Relaxed point defects in Cd4Se3S (Pmn21)

Each is one defect in a periodic cell, named by the atoms that it adds and removes. Nearby atoms may have rearranged, and its site needn't be the most stable one. Unless it was free, the lattice is the bulk crystal's, which may come from another functional.

One S vacancy (Cd24S5Se18, charge +2), relaxed in r2SCAN:
47
Lattice="0 7.4396 -6.9993 8.5893 0 -6.9993 -8.5893 -7.4396 -6.9993" pbc="T T T"
Cd 0.007 -1.266 -17.565
Cd 2.213 2.432 -17.522
Se -2.171 -2.48 -16.731
Se -0.004 1.233 -16.692
Cd -2.659 -2.792 -14.23
Cd -4.317 1.215 -14.183
Cd 4.316 1.283 -14.172
Cd -0.013 1.829 -14.19
Cd -0.001 -6.341 -14.108
Cd 6.528 4.976 -14.001
Se -4.356 -1.204 -13.152
Se -2.108 -5.04 -13.147
Se -2.243 2.473 -13.108
Se 2.204 2.451 -13.086
Cd -6.388 -5.021 -10.567
Cd -2.218 -4.999 -10.516
Cd -4.271 -1.129 -10.515
Cd 6.393 2.422 -10.549
Cd 4.264 6.3 -10.525
Cd 4.327 -1.125 -10.415
Cd -2.218 2.492 -10.444
Cd 2.238 2.483 -10.421
Cd 0.007 -1.266 -9.84
S -4.301 -6.179 -9.694
Se -6.412 -2.487 -9.72
S -4.3 1.254 -9.689
Se -2.122 4.996 -9.653
Se -2.227 -2.518 -9.577
Se 2.225 -2.527 -9.612
Se -0.002 1.29 -9.645
S 4.312 1.276 -9.642
Se 2.144 4.997 -9.642
Cd -5.931 -2.765 -7.212
Cd 4.291 1.214 -7.104
Cd 0.013 1.195 -6.964
Cd 2.005 5.002 -6.997
Cd 2.189 -2.471 -6.929
Cd -2.134 -2.418 -6.884
Se -6.471 -5.038 -6.161
S 0.036 -1.266 -6.232
Se 4.346 -1.224 -6.155
Se -2.149 2.465 -6.183
Se 2.171 2.487 -6.195
Se -4.301 -1.14 -6.082
S -0.024 6.206 -6.104
Cd 0.018 -1.26 -3.668
Se 0.004 1.217 -2.724

One S vacancy (Cd24S5Se18, charge -2), relaxed in r2SCAN:
47
Lattice="0 7.4396 -6.9993 8.5893 0 -6.9993 -8.5893 -7.4396 -6.9993" pbc="T T T"
Cd 0.038 -1.228 -17.607
Cd 2.096 2.405 -17.412
Se -2.166 -2.443 -16.714
Se 0.006 1.116 -16.327
Cd -1.349 -2.559 -14.066
Cd 1.407 -2.521 -14.07
Cd 4.199 1.151 -14.108
Cd 0.018 -6.325 -13.956
Cd -4.232 1.219 -14.001
Cd 6.483 4.969 -13.976
Cd 0.015 0.672 -13.397
Se -3.937 -1.321 -13.289
Se -2.074 2.519 -13.169
Se 2.098 2.5 -13.186
Se -2.123 -5.049 -13.061
Cd 0.022 -0.908 -11.11
Cd -4.154 -1.177 -10.626
Cd 4.166 -1.171 -10.596
Cd -6.337 -4.93 -10.464
Cd -2.217 2.513 -10.512
Cd 2.195 2.531 -10.527
Cd 6.361 2.48 -10.503
Cd 4.307 6.355 -10.521
Cd -2.073 -4.986 -10.368
Se 1.958 -2.41 -9.778
Se -6.337 -2.407 -9.715
Se -1.963 -2.382 -9.733
S -4.3 1.248 -9.683
S 4.263 1.251 -9.674
Se -2.235 5.05 -9.653
S -4.261 -6.138 -9.601
Se 2.158 5.05 -9.632
Se -0.003 1.386 -9.54
Cd -2.253 -2.411 -7.071
Cd 1.969 -2.445 -7.115
Cd 4.334 1.237 -7.104
Cd 0.006 1.194 -6.928
Cd 2.298 5.036 -6.946
Se -4.597 -1.355 -6.252
Se 4.225 -1.26 -6.195
Se -2.223 2.427 -6.162
S 0.064 6.109 -6.184
Se -6.423 -5.043 -6.096
S -0.098 -1.244 -6.149
Se 2.193 2.484 -6.13
Cd -0.029 -1.227 -3.591
Se 0.006 1.269 -2.646

One S vacancy (Cd24S5Se18, charge -1, atomic moments summing to 0.5 μB), relaxed in r2SCAN:
47
Lattice="0 7.4396 -6.9993 8.5893 0 -6.9993 -8.5893 -7.4396 -6.9993" pbc="T T T"
Cd 0.024 -1.238 -17.631
Cd 2.11 2.424 -17.419
Se -2.126 -2.452 -16.62
Se 0.001 1.123 -16.383
Cd 4.24 1.171 -14.093
Cd 0.014 -6.307 -13.974
Cd 1.525 -2.383 -13.964
Cd -4.293 1.274 -14.035
Cd 6.488 4.973 -13.993
Cd -1.486 -2.386 -13.941
Cd 0.002 0.653 -13.566
Se -4.029 -1.255 -13.232
Se -2.072 2.447 -13.18
Se 2.077 2.434 -13.19
Se -2.091 -4.947 -13.092
Cd -0.01 -1.031 -11.073
Cd -4.237 -1.173 -10.559
Cd 4.209 -1.164 -10.569
Cd -6.36 -4.946 -10.477
Cd -2.23 2.493 -10.521
Cd 2.217 2.498 -10.528
Cd 6.39 2.482 -10.493
Cd 4.336 6.317 -10.494
Cd -2.102 -5 -10.399
Se 1.991 -2.41 -9.766
Se -2.019 -2.403 -9.744
S -4.314 1.254 -9.668
S 4.291 1.252 -9.662
Se -2.207 5.017 -9.665
S -4.274 -6.152 -9.624
Se -6.407 -2.433 -9.638
Se -0.005 1.298 -9.644
Se 2.167 5.015 -9.65
Cd -2.185 -2.456 -7.064
Cd 2.007 -2.471 -7.089
Cd 4.353 1.271 -7.091
Cd 0.01 1.166 -7.001
Cd 2.26 5.018 -6.972
Se -4.523 -1.347 -6.234
S -0.067 -1.259 -6.167
Se 4.253 -1.243 -6.178
Se -2.18 2.436 -6.163
S 0.057 6.137 -6.189
Se -6.473 -4.94 -6.108
Se 2.174 2.478 -6.147
Cd -0.012 -1.245 -3.607
Se 0.011 1.24 -2.652

One Se vacancy (Cd24S6Se17, charge +2), relaxed in r2SCAN:
47
Lattice="0 7.4396 -6.9993 8.5893 0 -6.9993 -8.5893 -7.4396 -6.9993" pbc="T T T"
Cd 0.009 -1.872 -17.819
Cd 2.752 2.76 -17.696
Se -2.203 -2.442 -16.661
Cd -4.305 1.219 -14.118
Cd 4.343 1.232 -14.056
Cd 6.471 4.956 -14.065
Cd -0.003 -6.329 -13.97
Cd -2.106 -2.444 -14.021
Cd 2.119 -2.437 -14.013
Cd 0.001 1.176 -13.278
Se -2.134 -4.968 -13.191
S 0.002 -1.303 -13.173
Se -4.301 -1.241 -13.189
Se 2.201 2.5 -13.17
Se -2.207 2.491 -13.133
Cd -2.742 -4.68 -10.712
Cd 0.003 -1.326 -10.621
Cd -4.259 -1.113 -10.567
Cd 4.266 6.286 -10.599
Cd -6.46 -5.027 -10.475
Cd 4.294 -1.095 -10.485
Cd 2.243 2.503 -10.495
Cd 6.358 2.454 -10.503
Cd -2.144 2.469 -10.442
S -4.351 -6.219 -9.657
Se -6.37 -2.465 -9.661
Se 0.047 1.188 -9.723
S 4.288 1.284 -9.651
Se -2.166 4.99 -9.698
Se 2.149 5.006 -9.688
Se -2.159 -2.439 -9.599
Se 2.155 -2.436 -9.611
S -4.236 1.232 -9.614
Cd 4.266 1.264 -7.119
Cd 2.111 4.946 -7.058
Cd 0.016 1.166 -7.042
Cd -2.083 -2.422 -6.932
Cd 2.082 -2.413 -6.947
Se -6.456 -4.971 -6.185
S -0.001 -1.224 -6.16
Se 4.314 -1.213 -6.214
Se -2.108 2.473 -6.154
S 0.003 6.135 -6.221
Se -4.304 -1.234 -6.136
Se 2.136 2.471 -6.13
Cd -0.005 -1.226 -3.612
Se -0.053 1.233 -2.608

One Se vacancy (Cd24S6Se17, charge -2), relaxed in r2SCAN:
47
Lattice="0 7.4396 -6.9993 8.5893 0 -6.9993 -8.5893 -7.4396 -6.9993" pbc="T T T"
Cd 0.124 -1.271 -17.488
Se 0.183 1.305 -16.748
Se -2.131 -2.425 -16.601
Cd 4.146 1.273 -14.255
Cd -5.013 1.189 -14.137
Cd -0.161 1.175 -14.085
Cd 6.563 4.977 -13.991
Cd -2.029 -2.507 -13.893
Se -1.75 -5.073 -13.264
Cd 2.116 -2.972 -13.343
Se -2.461 2.337 -13.268
S 0.057 -1.22 -13.164
Se 2.03 2.484 -13.154
Se -4.263 -1.303 -13.097
Cd 2.196 -4.646 -11.104
Cd -2.082 -5.023 -10.599
Cd -0.015 -1.191 -10.61
Cd -2.332 2.44 -10.607
Cd -6.358 -4.942 -10.509
Cd 4.297 -1.067 -10.534
Cd 2.18 2.488 -10.491
Cd 6.41 2.519 -10.535
Cd 4.339 6.349 -10.48
Cd -4.414 -1.203 -10.417
S -4.499 1.322 -9.814
S -4.224 -6.125 -9.705
Se -2.163 -2.474 -9.676
Se -0.083 1.311 -9.667
Se -2.182 4.968 -9.671
Se 2.154 -2.309 -9.56
S 4.308 1.34 -9.642
Se 2.16 5.018 -9.647
Se -6.439 -2.564 -9.313
Cd 4.534 1.303 -7.067
Cd -7.775 -6.35 -7.037
Cd -2.184 -2.552 -6.994
Cd -0.022 1.139 -6.992
Cd 2.126 4.928 -6.953
Cd 2.1 -2.402 -6.943
S -0.074 -1.29 -6.163
Se -4.339 -1.183 -6.197
Se -2.224 2.432 -6.214
Se 2.221 2.375 -6.192
Se 4.356 -1.208 -6.146
S 0.05 6.115 -6.072
Cd -0.024 -1.219 -3.605
Se -0.009 1.258 -2.706

One Se vacancy (Cd24S6Se17, charge -1, atomic moments summing to 0.5 μB), relaxed in r2SCAN:
47
Lattice="0 7.4396 -6.9993 8.5893 0 -6.9993 -8.5893 -7.4396 -6.9993" pbc="T T T"
Cd 0.097 -1.274 -17.507
Se 0.142 1.295 -16.759
Se -2.144 -2.433 -16.623
Cd 4.187 1.255 -14.228
Cd -0.095 1.135 -14.078
Cd -4.911 1.325 -14.032
Cd 6.576 5.008 -13.978
Cd 0.668 -6.191 -13.918
Cd -2.097 -2.453 -13.928
Cd 2.11 -2.964 -13.529
Se -1.841 -5.012 -13.21
S 0.055 -1.287 -13.18
Se -2.39 2.342 -13.249
Se 2.06 2.467 -13.167
Se -4.322 -1.202 -13.107
Cd 2.184 -4.761 -11.068
Cd -0.028 -1.215 -10.624
Cd -2.289 2.445 -10.581
Cd -6.371 -4.957 -10.534
Cd -2.153 -5.016 -10.534
Cd 4.317 -1.099 -10.538
Cd 2.199 2.467 -10.502
Cd 6.442 2.488 -10.503
Cd 4.313 6.341 -10.484
Cd -4.402 -1.186 -10.418
S -4.466 1.322 -9.801
Se -2.176 -2.467 -9.666
Se 2.155 -2.403 -9.667
Se -0.054 1.275 -9.678
S 4.321 1.304 -9.657
Se -2.157 4.968 -9.659
Se 2.163 4.989 -9.651
S -4.286 -6.143 -9.624
Se -6.445 -2.564 -9.365
Cd 4.496 1.282 -7.089
Cd -2.143 -2.54 -6.985
Cd 2.106 -2.439 -7.015
Cd -0.016 1.141 -7.005
Cd 2.108 4.948 -6.972
S -0.033 -1.287 -6.17
Se -4.347 -1.241 -6.202
Se 4.335 -1.217 -6.158
Se -2.194 2.447 -6.191
Se 2.212 2.403 -6.199
S 0.07 6.213 -6.093
Cd 0.001 -1.225 -3.603
Se 0.032 1.241 -2.616

One interstitial S atom (Cd24S7Se18, charge -2), loosely relaxed in r2SCAN:
49
Lattice="0 7.4396 -6.9993 8.5893 0 -6.9993 -8.5893 -7.4396 -6.9993" pbc="T T T"
Cd -0.245 -1.037 -17.668
Cd 2.14 2.396 -17.393
Se -2.177 -2.524 -16.606
Se -0.184 1.378 -16.587
Cd 2.344 -2.597 -14.169
Cd -4.288 1.378 -14.174
Cd 0.062 1.08 -13.968
Cd 4.332 1.275 -14.036
Cd 6.485 4.948 -14.018
Cd -0.123 -6.213 -13.932
Cd -2.093 -2.425 -13.92
S 0.178 -1.364 -13.342
Se -4.272 -1.132 -13.128
Se 2.17 2.484 -13.107
Se -2.221 -4.912 -12.978
Se -1.992 2.35 -12.971
Cd 0.286 -1.172 -10.835
Cd 4.234 5.985 -10.636
Cd 2.244 2.441 -10.453
Cd -4.269 -1.245 -10.419
Cd 4.357 -1.113 -10.358
Cd -2.155 2.337 -10.376
Cd 6.484 2.423 -10.45
Cd -6.208 -4.881 -10.278
Cd -2.49 -4.776 -10.226
Se -6.694 -2.248 -9.888
S -4.342 -6.578 -9.82
Se -1.847 -2.167 -9.816
Se 2.23 -2.487 -9.617
S -4.316 1.227 -9.574
Se 0.11 1.19 -9.569
Se -2.114 4.913 -9.646
Se 2.083 4.905 -9.558
S 4.351 1.303 -9.55
S -4.236 -3.775 -8.344
Cd -2.27 -2.589 -7.094
Cd 1.965 -2.458 -6.992
Cd 4.271 1.306 -6.981
Cd 0.074 1.094 -6.921
Cd 2.117 5.033 -6.866
Se 4.245 -1.281 -6.273
S -0.078 6.219 -6.212
S -0.117 -1.314 -6.127
Se -2.075 2.462 -6.112
Se -6.565 -5.057 -5.999
Se -4.278 -1.111 -5.976
Se 2.127 2.501 -6.013
Cd 0.014 -1.246 -3.582
Se 0.081 1.229 -2.599

One interstitial S atom (Cd24S7Se18, charge -1, atomic moments summing to 0.7 μB), relaxed in r2SCAN:
49
Lattice="0 7.4396 -6.9993 8.5893 0 -6.9993 -8.5893 -7.4396 -6.9993" pbc="T T T"
Cd -0.228 -1.07 -17.654
Cd 2.164 2.439 -17.475
Se -2.191 -2.512 -16.611
Se -0.121 1.362 -16.609
Cd 2.351 -2.515 -14.173
Cd -4.205 1.345 -14.18
Cd -0.058 -6.219 -13.972
Cd 0.077 1.06 -13.973
Cd 4.333 1.298 -14.041
Cd 6.492 4.972 -13.995
Cd -2.092 -2.443 -13.942
S 0.144 -1.375 -13.274
Se -4.281 -1.157 -13.162
Se 2.162 2.464 -13.097
Se -2.173 -4.934 -13.014
Se -1.981 2.328 -12.954
Cd 0.199 -1.196 -10.768
Cd 4.204 6.014 -10.588
Cd -4.352 -1.146 -10.491
Cd 6.446 2.428 -10.454
Cd -6.274 -4.908 -10.364
Cd 4.315 -1.122 -10.358
Cd -2.164 2.365 -10.355
Cd 2.219 2.401 -10.446
Cd -2.423 -4.872 -10.313
S -4.372 -6.52 -9.781
Se -6.677 -2.297 -9.844
Se -2.012 -2.212 -9.728
Se 2.175 -2.487 -9.611
Se 0.064 1.161 -9.552
S -4.337 1.263 -9.585
S 4.334 1.289 -9.552
Se -2.148 4.929 -9.629
Se 2.063 4.877 -9.571
S -4.077 -3.711 -8.375
Cd 2.008 -2.479 -6.971
Cd 4.292 1.289 -6.994
Cd -2.195 -2.565 -6.916
Cd 0.054 1.103 -6.902
Cd 2.097 5.021 -6.901
Se 4.254 -1.271 -6.228
S -0.053 6.235 -6.194
Se -6.461 -5.006 -6.119
S -0.068 -1.309 -6.106
Se -2.082 2.477 -6.112
Se 2.141 2.495 -6.058
Se -4.274 -1.099 -5.98
Cd -0.005 -1.26 -3.559
Se 0.052 1.227 -2.626

One interstitial Se atom (Cd24S6Se19, charge -2), loosely relaxed in r2SCAN:
49
Lattice="0 7.4396 -6.9993 8.5893 0 -6.9993 -8.5893 -7.4396 -6.9993" pbc="T T T"
Cd -0.312 -1.002 -17.683
Cd 2.16 2.383 -17.406
Se -2.191 -2.537 -16.595
Se -0.171 1.399 -16.587
Cd 2.251 -2.542 -14.174
Cd -4.298 1.316 -14.18
Cd 0.036 1.119 -13.966
Cd 4.33 1.274 -14.025
Cd 6.481 4.934 -14.032
Cd -0.1 -6.218 -13.941
Cd -2.117 -2.416 -13.918
S 0.139 -1.324 -13.327
Se -4.284 -1.15 -13.072
Se 2.165 2.484 -13.099
Se -2.211 -4.916 -13.005
Se -2.028 2.372 -12.979
Cd 0.333 -1.15 -10.821
Cd 4.222 5.959 -10.63
Cd 4.378 -1.111 -10.37
Cd -2.163 2.316 -10.383
Cd 2.255 2.444 -10.446
Cd 6.496 2.416 -10.443
Cd -6.206 -4.882 -10.278
Cd -2.45 -4.785 -10.285
Cd -4.281 -1.295 -10.347
Se -6.78 -2.223 -9.92
S -4.316 -6.607 -9.826
Se -1.788 -2.158 -9.823
Se -2.109 4.898 -9.658
Se 2.262 -2.498 -9.623
S -4.313 1.204 -9.563
Se 0.116 1.208 -9.562
S 4.359 1.298 -9.549
Se 2.083 4.894 -9.525
Se -4.268 -3.734 -8.416
Cd -2.209 -2.541 -7.088
Cd 1.983 -2.466 -7.003
Cd 4.274 1.29 -6.984
Cd 0.08 1.103 -6.918
Cd 2.107 5.028 -6.829
Se 4.252 -1.291 -6.268
S -0.097 6.221 -6.223
S -0.084 -1.306 -6.113
Se -2.073 2.456 -6.106
Se -6.555 -5.042 -6.01
Se -4.284 -1.119 -5.984
Se 2.142 2.491 -6.004
Cd 0.027 -1.261 -3.564
Se 0.093 1.219 -2.605

One interstitial Se atom (Cd24S6Se19, charge -1, atomic moments summing to 0.7 μB), loosely relaxed in r2SCAN:
49
Lattice="0 7.4396 -6.9993 8.5893 0 -6.9993 -8.5893 -7.4396 -6.9993" pbc="T T T"
Cd -0.289 -1.045 -17.67
Cd 2.178 2.426 -17.493
Se -2.209 -2.523 -16.6
Se -0.112 1.376 -16.612
Cd 2.269 -2.471 -14.172
Cd -4.215 1.28 -14.177
Cd -0.045 -6.216 -13.977
Cd 0.06 1.096 -13.976
Cd 4.334 1.294 -14.036
Cd 6.486 4.962 -14.013
Cd -2.113 -2.443 -13.936
S 0.109 -1.34 -13.268
Se -4.291 -1.181 -13.108
Se 2.162 2.465 -13.093
Se -2.17 -4.939 -13.027
Se -2.008 2.35 -12.968
Cd 0.254 -1.166 -10.765
Cd 4.181 5.976 -10.589
Cd 6.457 2.425 -10.451
Cd -4.355 -1.185 -10.427
Cd 4.332 -1.12 -10.37
Cd -2.165 2.347 -10.366
Cd 2.23 2.402 -10.442
Cd -6.255 -4.906 -10.347
Cd -2.394 -4.881 -10.346
Se -6.751 -2.273 -9.863
S -4.357 -6.567 -9.785
Se -1.94 -2.179 -9.727
Se 2.203 -2.498 -9.62
S -4.334 1.25 -9.58
S 4.342 1.285 -9.551
Se -2.144 4.915 -9.644
Se 0.074 1.178 -9.545
Se 2.053 4.862 -9.541
Se -4.109 -3.687 -8.46
Cd 2.019 -2.484 -6.985
Cd 4.292 1.276 -6.992
Cd -2.15 -2.523 -6.911
Cd 0.064 1.115 -6.895
Cd 2.086 5.015 -6.869
Se 4.258 -1.281 -6.227
S -0.071 6.238 -6.205
Se -6.456 -4.994 -6.131
S -0.036 -1.295 -6.089
Se -2.08 2.474 -6.109
Se -4.282 -1.109 -5.991
Se 2.155 2.489 -6.038
Cd 0.004 -1.263 -3.54
Se 0.064 1.227 -2.628

One interstitial Cd atom (Cd25S6Se18, charge +2), relaxed in r2SCAN:
49
Lattice="0 7.4396 -6.9993 8.5893 0 -6.9993 -8.5893 -7.4396 -6.9993" pbc="T T T"
Cd -0.006 -1.177 -17.581
Cd 2.169 2.514 -17.493
Se 0.004 1.25 -16.626
Se -2.096 -2.532 -16.527
Cd -0.003 -3.78 -15.198
Cd 4.269 1.323 -14.104
Cd -4.331 1.36 -14.099
Cd -0.021 1.152 -13.964
Cd 6.456 4.924 -13.99
Cd 0 -6.549 -13.905
Cd -2.328 -2.298 -13.782
Cd 2.287 -2.27 -13.821
Se -2.061 -4.935 -13.189
S -0.02 -1.303 -13.169
Se -2.159 2.458 -13.118
Se 2.114 2.464 -13.128
Se -4.477 -1.099 -13.043
Cd -6.287 -5.052 -10.552
Cd -0.01 -1.245 -10.581
Cd 6.303 2.394 -10.574
Cd -2.163 -4.966 -10.497
Cd 2.184 2.43 -10.485
Cd -2.213 2.476 -10.462
Cd 4.271 6.299 -10.488
Cd -4.267 -1.083 -10.393
Cd 4.298 -1.142 -10.442
Se -0.024 1.227 -9.655
S -4.232 -6.199 -9.639
Se -6.49 -2.524 -9.56
Se -2.176 -2.468 -9.64
Se 2.142 -2.437 -9.635
S -4.345 1.315 -9.648
S 4.274 1.26 -9.622
Se -2.147 4.995 -9.625
Se 2.189 4.956 -9.619
Cd 4.353 1.229 -7.093
Cd -2.017 -2.49 -6.981
Cd 2.114 -2.463 -6.973
Cd 0.026 1.117 -7.016
Cd 2.099 4.894 -6.987
Se -6.56 -4.905 -6.199
Se -2.113 2.43 -6.17
Se 2.183 2.408 -6.157
S 0.038 -1.257 -6.121
Se 4.326 -1.235 -6.113
Se -4.139 -1.136 -6.097
S -0.008 6.02 -6.089
Cd 0.028 -1.361 -3.6
Se 0.009 1.26 -2.611

Cd in place of one S atom (Cd25S5Se18, charge +4), relaxed in r2SCAN:
48
Lattice="0 7.4396 -6.9993 8.5893 0 -6.9993 -8.5893 -7.4396 -6.9993" pbc="T T T"
Cd -0.03 -1.324 -18.219
Cd 2.274 2.461 -17.442
Se -0.008 1.133 -16.655
Se -2.066 -2.408 -16.578
Cd -0.009 -1.204 -15.386
Cd -0.001 -6.211 -14.212
Cd 4.369 1.298 -14.153
Cd 6.416 4.908 -14.185
Cd -4.338 1.193 -14.124
Cd 0 1.968 -14.088
Cd -2.775 -2.87 -14.029
Se -2.092 -5.102 -13.059
Se -4.428 -1.207 -13.063
Se 2.251 2.449 -13.079
Se -2.27 2.46 -13.098
Cd -6.424 -5.007 -10.531
Cd 6.359 2.407 -10.518
Cd 4.291 6.366 -10.486
Cd -2.277 -4.985 -10.434
Cd -4.246 -1.12 -10.428
Cd 4.261 -1.102 -10.378
Cd 2.23 2.417 -10.421
Cd -2.186 2.451 -10.435
Se -2.16 4.987 -9.787
Se 2.211 4.967 -9.753
Cd -0.027 -1.257 -9.734
S -4.278 1.25 -9.654
S -4.351 -6.145 -9.625
Se -6.548 -2.404 -9.609
Se 0.003 1.297 -9.571
S 4.314 1.292 -9.571
Se -2.257 -2.54 -9.49
Se 2.192 -2.528 -9.543
Cd 2.095 4.919 -7.154
Cd -5.823 -2.835 -7.05
Cd 4.282 1.18 -7.045
Cd 2.213 -2.449 -6.854
Cd 0.021 1.224 -6.891
Cd -2.122 -2.405 -6.784
S -0.029 6.19 -6.592
S 0.053 -1.249 -6.219
Se -6.496 -5.078 -6.082
Se 4.402 -1.242 -6.095
Se -2.14 2.511 -6.125
Se 2.198 2.51 -6.137
Se -4.289 -1.101 -6.047
Cd 0.038 -1.281 -3.659
Se -0.018 1.231 -2.788

Cd in place of one S atom (Cd25S5Se18, charge -2), relaxed in r2SCAN:
48
Lattice="0 7.4396 -6.9993 8.5893 0 -6.9993 -8.5893 -7.4396 -6.9993" pbc="T T T"
Cd -0.019 -1.221 -17.686
Cd 2.214 2.509 -17.664
Se -2.2 -2.486 -16.828
Se 0.018 1.28 -16.792
Cd 1.967 -1.786 -14.271
Cd -2.237 -2.625 -14.164
Cd 0.607 0.72 -14.215
Cd 4.324 1.193 -14.139
Cd 6.471 4.98 -14.055
Cd 0.091 -6.153 -13.978
Cd -4.288 1.41 -14.021
Se -4.413 -1.138 -13.258
Se -2.222 -5.149 -13.167
Se -1.863 2.16 -13.195
Se 2.246 2.481 -13.077
Cd -0.391 -1.446 -12.773
Cd -4.225 -1.172 -10.613
Cd -2.166 2.369 -10.574
Cd -6.356 -5.013 -10.469
Cd -2.214 -4.899 -10.523
Cd 4.224 -1.178 -10.517
Cd 6.367 2.429 -10.528
Cd 4.276 6.351 -10.489
Cd 2.216 2.47 -10.445
Cd 0.018 -1.054 -10.242
Se -6.428 -2.459 -9.848
S 4.293 1.225 -9.659
S -4.316 1.25 -9.719
Se -2.202 4.926 -9.71
S -4.269 -6.151 -9.606
Se 2.162 4.997 -9.622
Se -2.226 -2.486 -9.464
Se 2.178 -2.513 -9.539
Se 0.024 1.457 -9.384
Cd 4.236 1.145 -7.125
Cd 2.012 5.003 -6.951
Cd 2.102 -2.492 -6.926
Cd -2.084 -2.725 -6.846
Cd 0.005 1.135 -6.785
Se -6.447 -4.609 -6.307
Se -4.205 -1.283 -6.151
Se -2.167 2.476 -6.165
S -0.076 6.26 -6.245
S -0.017 -1.321 -6.114
Se 4.285 -1.275 -6.133
Se 2.179 2.471 -6.12
Cd -0.015 -1.292 -3.563
Se -0.005 1.217 -2.669

Cd in place of one S atom (Cd25S5Se18, charge -4), relaxed in r2SCAN:
48
Lattice="0 7.4396 -6.9993 8.5893 0 -6.9993 -8.5893 -7.4396 -6.9993" pbc="T T T"
Cd 2.364 2.565 -17.61
Cd -0.014 -1.089 -17.235
Se 0.012 1.581 -16.934
Se -2.172 -2.517 -16.459
Cd -0.051 1.512 -14.158
Cd 0.038 -1.068 -14.127
Cd -4.097 1.084 -14.129
Cd 4.239 1.321 -14.072
Cd 0.029 -6.302 -13.92
Cd 6.529 4.991 -13.897
Cd -2.155 -2.463 -13.537
Cd 2.216 -2.442 -13.448
Se -2.243 -5.138 -13.217
Se 2.17 2.613 -13.094
Se -2.23 2.654 -13.094
Se -4.51 -1.295 -13.046
S 8.516 6.221 -12.912
Cd -0.002 -1.701 -11.46
Cd -2.354 -4.905 -10.579
Cd 6.375 2.51 -10.497
Cd -6.4 -4.919 -10.447
Cd -4.384 -1.214 -10.383
Cd 4.358 -1.174 -10.428
Cd -2.087 2.372 -10.443
Cd 2.073 2.389 -10.442
Cd 4.325 6.157 -10.419
Se -0.006 0.864 -9.884
S -4.314 -6.257 -9.672
Se -2.107 -2.414 -9.714
Se 2.146 -2.4 -9.687
S 4.261 1.265 -9.678
S -4.268 1.253 -9.629
Se -2.097 4.916 -9.569
Se 2.094 4.921 -9.568
Se -6.458 -2.5 -9.418
Cd -0.028 1.091 -7.236
Cd -1.998 -2.36 -7.1
Cd 2.189 -2.402 -7.067
Cd 4.167 1.214 -7.143
Cd 1.903 4.957 -6.897
Se -6.279 -5.147 -6.247
Se -2.095 2.442 -6.175
S 0.101 -1.24 -6.142
Se 4.323 -1.218 -6.089
Se -4.044 -1.1 -6.069
Se 2.036 2.409 -6.136
Cd 0.007 -1.254 -3.601
Se -0.023 1.205 -2.619

Cd in place of one S atom (Cd25S5Se18, charge +1, atomic moments summing to 0.4 μB), relaxed in r2SCAN:
48
Lattice="0 7.4396 -6.9993 8.5893 0 -6.9993 -8.5893 -7.4396 -6.9993" pbc="T T T"
Cd 0.029 -1.272 -17.604
Cd 2.233 2.476 -17.499
Se -2.165 -2.485 -16.783
Se 0 1.229 -16.724
Cd -2.376 -2.66 -14.218
Cd 2.283 -2.58 -14.233
Cd 0.017 1.576 -14.158
Cd 4.312 1.206 -14.131
Cd -4.304 1.272 -14.15
Cd 0.023 -6.309 -14.048
Cd 6.513 4.972 -13.994
Se -4.27 -1.192 -13.19
Se -2.113 -5.004 -13.143
Cd 0.01 -1.263 -13.105
Se -2.176 2.434 -13.084
Se 2.199 2.449 -13.098
Cd -6.375 -5.038 -10.551
Cd -2.218 -4.956 -10.493
Cd -4.214 -1.142 -10.535
Cd 6.386 2.401 -10.54
Cd 4.267 6.306 -10.531
Cd 4.256 -1.162 -10.426
Cd -2.189 2.468 -10.408
Cd 2.208 2.47 -10.426
Cd -0.064 -1.194 -10.336
Se -6.376 -2.493 -9.825
S -4.285 -6.183 -9.674
S -4.298 1.243 -9.668
S 4.299 1.258 -9.65
Se 2.129 -2.49 -9.592
Se -2.164 4.994 -9.645
Se 2.16 4.992 -9.638
Se -2.208 -2.509 -9.521
Se 0.008 1.312 -9.542
Cd 4.3 1.238 -7.111
Cd 2.079 4.999 -6.987
Cd -2.129 -2.456 -6.875
Cd 2.123 -2.457 -6.943
Cd 0.011 1.157 -6.908
Se -6.451 -4.973 -6.157
Se 4.32 -1.22 -6.167
Se -2.163 2.455 -6.171
Se 2.175 2.48 -6.178
S 0 6.191 -6.152
S 0.007 -1.277 -6.142
Se -4.352 -1.234 -6.096
Cd 0.002 -1.265 -3.596
Se 0.007 1.226 -2.681

Cd in place of one S atom (Cd25S5Se18, charge +3, atomic moments summing to 0.5 μB), relaxed in r2SCAN:
48
Lattice="0 7.4396 -6.9993 8.5893 0 -6.9993 -8.5893 -7.4396 -6.9993" pbc="T T T"
Cd -0.015 -1.298 -18.036
Cd 2.234 2.437 -17.46
Se -0.006 1.114 -16.682
Se -2.073 -2.417 -16.643
Cd 0.006 -1.238 -15.045
Cd -0.004 -6.25 -14.156
Cd -4.335 1.244 -14.139
Cd 4.345 1.277 -14.138
Cd 0.007 1.693 -14.063
Cd 6.445 4.938 -14.129
Cd -2.553 -2.718 -14.032
Cd 2.512 -2.693 -14.047
Se -2.101 -5.047 -13.093
Se -4.383 -1.184 -13.113
Se -2.232 2.447 -13.107
Se 2.224 2.457 -13.095
Cd -6.409 -5.007 -10.534
Cd -2.237 -5.005 -10.457
Cd -4.272 -1.127 -10.47
Cd 6.378 2.432 -10.52
Cd 4.298 6.337 -10.5
Cd 4.28 -1.11 -10.412
Cd 2.236 2.435 -10.436
Cd -2.208 2.454 -10.446
Cd -0.017 -1.262 -9.806
S -4.328 -6.159 -9.65
Se -6.525 -2.424 -9.676
S -4.294 1.245 -9.655
Se -2.154 4.983 -9.748
Se 2.192 4.976 -9.729
Se 2.2 -2.53 -9.573
Se 0 1.293 -9.602
S 4.319 1.285 -9.603
Se -2.248 -2.534 -9.545
Cd 4.291 1.219 -7.069
Cd 2.101 4.94 -7.113
Cd -2.128 -2.442 -6.85
Cd 2.18 -2.447 -6.886
Cd 0.01 1.214 -6.92
S -0.014 6.184 -6.449
S 0.024 -1.252 -6.221
Se 2.182 2.499 -6.152
Se -6.493 -5.035 -6.106
Se 4.37 -1.223 -6.124
Se -4.298 -1.146 -6.076
Se -2.149 2.499 -6.141
Cd 0.026 -1.27 -3.656
Se -0.009 1.228 -2.753
